Relaxed structures: Mg5CuNi2O8

One point defect at a time was put into Mg5CuNi2O8: Mg vacancy (site 1 of 2); Cu-on-Mg antisite (site 1 of 2); Mg-on-Ni antisite (site 2 of 2). The perfect cell has 32 atoms. Its lattice was held, and the atoms relaxed.

A neutral Mg vacancy (site 1 of 2) in Mg5CuNi2O8 (P4/mmm), 32-atom cell, spin-polarized, relaxed in r2SCAN (VASP) (doubtful):
{"group": "I4/mmm", "cell": {"a": 5.93, "c": 16.723}, "sites": [["Cu", "4c", 0, 0.5, 0], ["Mg", "2b", 0, 0, 0.5], ["Mg", "16m", 0.2446, 0.2446, 0.122], ["Ni", "4d", 0, 0.5, 0.25], ["Ni", "4e", 0, 0, 0.2524], ["O", "4e", 0, 0, 0.1383], ["O", "4e", 0, 0, 0.3697], ["O", "8f", 0.25, 0.25, 0.25], ["O", "8g", 0, 0.5, 0.1258], ["O", "8h", 0.2382, 0.2382, 0.5]]}

A neutral Mg vacancy (site 1 of 2) in Mg5CuNi2O8 (P4/mmm), 32-atom cell, spin-polarized, relaxed in PBEsol (VASP) (doubtful):
{"group": "I4/mmm", "cell": {"a": 5.888, "c": 16.863}, "sites": [["Cu", "4c", 0, 0.5, 0], ["Mg", "2b", 0, 0, 0.5], ["Mg", "16m", 0.2451, 0.2451, 0.1229], ["Ni", "4d", 0, 0.5, 0.25], ["Ni", "4e", 0, 0, 0.2525], ["O", "4e", 0, 0, 0.1408], ["O", "4e", 0, 0, 0.3677], ["O", "8f", 0.25, 0.25, 0.25], ["O", "8g", 0, 0.5, 0.135], ["O", "8h", 0.2395, 0.2395, 0.5]]}

A neutral Mg-on-Ni antisite (site 2 of 2) in Mg5CuNi2O8 (P4/mmm), 32-atom cell, spin-polarized, relaxed in r2SCAN (VASP) (doubtful):
{"group": "I4/mmm", "cell": {"a": 5.93, "c": 16.723}, "sites": [["Cu", "4d", 0, 0.5, 0.25], ["Mg", "2b", 0, 0, 0.5], ["Mg", "4e", 0, 0, 0.2509], ["Mg", "16m", 0.2491, 0.2491, 0.1247], ["Ni", "2a", 0, 0, 0], ["Ni", "4c", 0, 0.5, 0], ["O", "4e", 0, 0, 0.1259], ["O", "4e", 0, 0, 0.3755], ["O", "8f", 0.25, 0.25, 0.25], ["O", "8g", 0, 0.5, 0.1229], ["O", "8h", 0.2494, 0.2494, 0.5]]}

A neutral Mg-on-Ni antisite (site 2 of 2) in Mg5CuNi2O8 (P4/mmm), 32-atom cell, spin-polarized, relaxed in PBEsol (VASP) (doubtful):
{"group": "I4/mmm", "cell": {"a": 5.888, "c": 16.863}, "sites": [["Cu", "4d", 0, 0.5, 0.25], ["Mg", "2b", 0, 0, 0.5], ["Mg", "4e", 0, 0, 0.2511], ["Mg", "16m", 0.2487, 0.2487, 0.1239], ["Ni", "2a", 0, 0, 0], ["Ni", "4c", 0, 0.5, 0], ["O", "4e", 0, 0, 0.1259], ["O", "4e", 0, 0, 0.3758], ["O", "8f", 0.25, 0.25, 0.25], ["O", "8g", 0, 0.5, 0.1154], ["O", "8h", 0.2491, 0.2491, 0]]}
